Relaxed surfaces of AsVO5 (P42/mbc)

Miller indices refer to the conventional cell with roughly a = 9.3 Å, c = 9.0 Å. A slab's termination, or an adsorbate's site, needn't be the most stable one. Unless it was free, the lattice is the bulk crystal's, which may come from another functional.

A (201) slab (24 As, 120 O and 24 V atoms), relaxed in r2SCAN+rVV10 with the first 64 atoms held:
168
Lattice="9.027 0 0 0 20.119 0 0 0 27.9524" pbc="T T F"
O 1.081 1.512 11.764
O 3.432 11.572 11.764
O 6.126 5.03 11.894
O 7.414 15.089 11.894
O 1.613 4.964 12.025
O 2.901 15.023 12.025
O 5.595 8.481 12.155
O 7.946 18.541 12.155
O 8.159 3.313 12.43
O 5.382 13.373 12.43
O 8.947 8.265 12.605
O 4.593 18.324 12.605
As 0 1.976 12.968
As 4.513 1.976 12.968
As 0 12.035 12.968
As 4.513 12.035 12.968
V 6.798 4.396 13.156
V 6.742 14.456 13.156
O 7.946 0.733 13.316
O 3.146 2.872 13.328
O 5.595 10.793 13.316
O 1.367 12.932 13.328
O 2.33 9.303 13.401
O 2.183 19.362 13.401
O 5.881 2.8 13.471
O 7.659 12.86 13.471
O 8.159 5.625 13.59
O 5.382 15.685 13.59
O 4.593 0.502 13.758
O 8.947 10.561 13.758
V 0.918 9.001 14.001
V 5.431 9.026 13.951
V 3.596 19.061 14.001
V 8.109 19.086 13.951
O 4.434 7.467 14.195
O 0.08 17.526 14.195
O 0.868 2.343 14.362
O 3.645 12.403 14.362
O 3.146 5.168 14.481
O 1.367 15.228 14.481
O 5.881 5.096 14.624
O 1.081 7.235 14.637
O 6.844 8.725 14.552
O 7.659 15.156 14.624
O 3.432 17.295 14.637
O 6.697 18.785 14.552
V 2.229 3.572 14.797
V 2.285 13.632 14.797
As 0 5.993 14.985
As 4.513 5.993 14.985
As 0 16.052 14.985
As 4.513 16.052 14.985
O 4.434 9.763 15.347
O 0.08 19.823 15.347
O 0.868 4.655 15.523
O 3.645 14.714 15.523
O 1.081 9.547 15.797
O 3.432 19.606 15.797
O 7.414 3.005 15.927
O 6.126 13.064 15.927
O 2.901 2.939 16.059
O 1.613 12.998 16.059
O 7.946 6.456 16.189
O 5.595 16.516 16.189
O 8.999 3.912 7.013
O 4.541 13.971 7.013
O 3.094 3.583 7.629
O 1.42 13.643 7.629
O 7.592 6.547 7.987
O 5.949 16.606 7.987
O 5.449 4.983 8.424
O 8.091 15.042 8.424
As 0.075 3.902 8.605
As 4.439 13.962 8.605
As 4.235 3.833 8.732
As 0.279 13.893 8.732
O 5.184 2.318 8.926
O 8.357 12.378 8.926
V 6.83 5.951 9.202
V 6.71 16.01 9.202
O 0.182 2.243 9.256
O 4.332 12.302 9.256
O 1.296 4.863 9.36
O 3.218 14.923 9.36
O 7.743 4.397 9.549
O 5.797 14.456 9.549
O 2.553 1.019 9.554
O 5.581 7.383 9.559
O 1.961 11.078 9.554
O 7.96 17.442 9.559
V 1.063 0.974 10.048
V 5.36 0.974 10.042
O 8.733 9.297 10.016
V 3.451 11.033 10.048
V 8.18 11.033 10.042
O 4.808 19.357 10.016
O 3.924 9.311 10.164
O 0.589 19.37 10.164
O 3.654 4.313 10.304
O 0.859 14.372 10.304
O 1.421 7.265 10.439
O 3.093 17.325 10.439
O 6.854 0.957 10.54
O 6.687 11.017 10.54
V 2.276 5.519 10.711
O 7.753 6.752 10.729
V 2.238 15.579 10.711
O 5.787 16.811 10.729
As 4.682 7.917 10.846
As 8.858 17.977 10.846
As 8.972 7.857 10.946
As 4.569 17.917 10.946
O 4.365 1.682 11.329
O 0.148 11.742 11.329
O 3.639 6.74 11.4
O 0.875 16.799 11.4
O 5.388 1.228 16.552
O 4.662 6.286 16.624
O 8.152 11.288 16.552
O 8.879 16.346 16.624
As 0.055 0.111 17.006
As 4.458 10.171 17.006
As 4.345 0.051 17.106
As 0.169 10.111 17.106
O 1.274 1.217 17.223
V 6.751 2.449 17.241
O 3.24 11.276 17.223
V 6.789 12.509 17.241
O 2.173 7.011 17.413
O 2.34 17.071 17.413
O 7.606 0.703 17.514
O 5.934 10.762 17.514
O 5.373 3.656 17.649
O 8.168 13.715 17.649
O 8.438 8.717 17.788
O 5.102 18.777 17.788
V 3.667 6.995 17.911
V 7.964 6.995 17.904
O 4.219 8.731 17.936
V 0.847 17.054 17.911
V 5.576 17.054 17.904
O 0.294 18.79 17.936
O 3.446 0.586 18.394
O 1.284 3.572 18.403
O 6.474 6.95 18.399
O 1.067 10.645 18.394
O 3.23 13.631 18.403
O 7.066 17.009 18.399
O 7.731 3.105 18.593
O 5.809 13.165 18.593
O 8.845 5.726 18.697
O 4.695 15.785 18.697
V 2.197 2.017 18.75
V 2.317 12.077 18.75
O 3.843 5.65 19.026
O 0.67 15.71 19.026
As 4.792 4.135 19.22
As 8.748 14.195 19.22
As 8.952 4.066 19.348
As 4.588 14.126 19.348
O 3.578 2.986 19.528
O 0.936 13.045 19.528
O 1.435 1.421 19.966
O 3.078 11.481 19.966
O 5.933 4.385 20.324
O 7.607 14.445 20.324
O 0.028 4.057 20.939
O 4.486 14.116 20.939

A (111) slab (16 As, 80 O and 16 V atoms), relaxed in r2SCAN+rVV10 with the first 46 atoms held:
112
Lattice="12.74 0 0 6.344 11.0482 0 0 0 25.7963" pbc="T T F"
O 2.927 0.101 10.922
O 0.199 0.289 11.025
V 4.803 0.21 11.052
V 5.746 9.631 11.084
O 1.696 2.575 11.167
O 15.902 6.57 11.32
O 6.36 1.177 11.412
As 1.638 0.948 11.597
As 8.008 0.948 11.597
As 4.81 6.472 11.597
As 11.18 6.472 11.597
O 8.631 2.492 11.782
O 5.546 7.951 11.874
O 9.741 7.232 12.027
V 10.245 3.36 12.142
V 14.345 7.234 12.11
O 12.469 7.392 12.169
O 11.273 4.933 12.272
O 4.367 2.994 12.485
O 17.457 10.28 12.523
O 11.245 2.236 12.569
O 14.089 5.52 12.807
O 4.547 0.127 12.9
O 14.642 10.981 12.897
O 5.1 5.588 12.989
O 7.943 8.872 13.227
O 1.731 0.828 13.273
O 14.821 8.114 13.312
O 7.915 6.175 13.524
O 6.72 3.716 13.628
V 4.843 3.875 13.686
V 8.944 7.749 13.654
O 9.448 3.877 13.77
O 13.642 3.158 13.922
O 10.557 8.617 14.014
As 8.008 4.636 14.199
As 14.378 4.636 14.199
As 11.18 10.16 14.199
As 17.55 10.16 14.199
O 12.828 9.932 14.384
O 3.286 4.538 14.476
O 17.492 8.534 14.629
V 13.443 1.478 14.713
V 14.385 10.899 14.745
O 6.249 10.82 14.771
O 16.262 11.007 14.874
O 4.62 2.178 6.857
O 10.849 6.732 7.285
O 7.228 9.081 7.434
O 10.605 3.802 7.564
O 8.035 1.271 8.147
O 15.008 9.654 8.23
O 14.979 6.879 8.29
As 4.662 2.557 8.409
O 12.604 8.426 8.505
O 10.705 1.158 8.613
O 7.48 6.563 8.649
V 11.043 7.558 8.586
V 9.129 0.279 8.659
As 7.785 8.312 8.723
As 11.115 2.862 8.756
O 6.005 3.641 8.791
O 12.88 2.709 8.858
O 3.211 3.421 8.95
As 14.299 8.199 8.896
O 9.52 8.398 8.973
V 6.789 5.118 9.437
O 4.748 1.258 9.51
V 14.293 3.475 9.607
O 11.221 6.315 9.905
O 17.444 9.678 9.922
O 13.904 4.927 10.054
O 5.314 5.811 10.136
O 10.57 3.344 10.305
O 7.245 8.849 10.263
O 8.849 0.125 10.401
O 7.741 4.766 10.638
O 14.28 8.392 10.613
O 11.6 9.822 10.635
O 7.588 1.286 15.162
O 4.908 2.717 15.183
O 11.447 6.343 15.158
O 10.339 10.983 15.395
O 11.943 2.26 15.533
O 8.618 7.764 15.491
O 13.874 5.297 15.661
O 5.284 6.182 15.743
O 1.744 1.43 15.874
O 7.967 4.794 15.892
V 4.895 7.634 16.189
O 14.44 9.85 16.287
V 12.399 5.991 16.359
O 9.668 2.71 16.823
O 15.977 7.688 16.846
As 4.889 2.909 16.9
O 6.308 8.4 16.938
O 13.183 7.468 17.005
As 8.073 8.246 17.04
As 11.404 2.797 17.073
O 11.708 4.545 17.147
V 10.059 10.829 17.137
V 8.145 3.551 17.21
O 8.484 9.951 17.183
O 6.584 2.683 17.291
As 14.526 8.551 17.388
O 4.209 4.23 17.507
O 4.18 1.455 17.566
O 11.154 9.837 17.649
O 8.583 7.307 18.233
O 11.96 2.028 18.362
O 8.339 4.377 18.511
O 14.568 8.931 18.939
